Relaxed surfaces of Ga2AsTe (P-3m1)

Miller indices refer to the conventional cell with roughly a = 4.0 Å, c = 14.8 Å. A slab's termination, or an adsorbate's site, needn't be the most stable one. Unless it was free, the lattice is the bulk crystal's, which may come from another functional.

A (0001) slab (2 As, 4 Ga and 2 Te atoms), relaxed in r2SCAN+rVV10:
8
Lattice="4.0424 0 0 -2.0212 3.5008 0 0 0 25.7016" pbc="T T F"
Te 0 2.334 7.13
Ga 2.021 1.167 8.386
As 2.021 1.167 10.773
Ga 0 0 11.626
Ga 0 0 14.076
As 0 2.334 14.928
Ga 0 2.334 17.316
Te 2.021 1.167 18.572
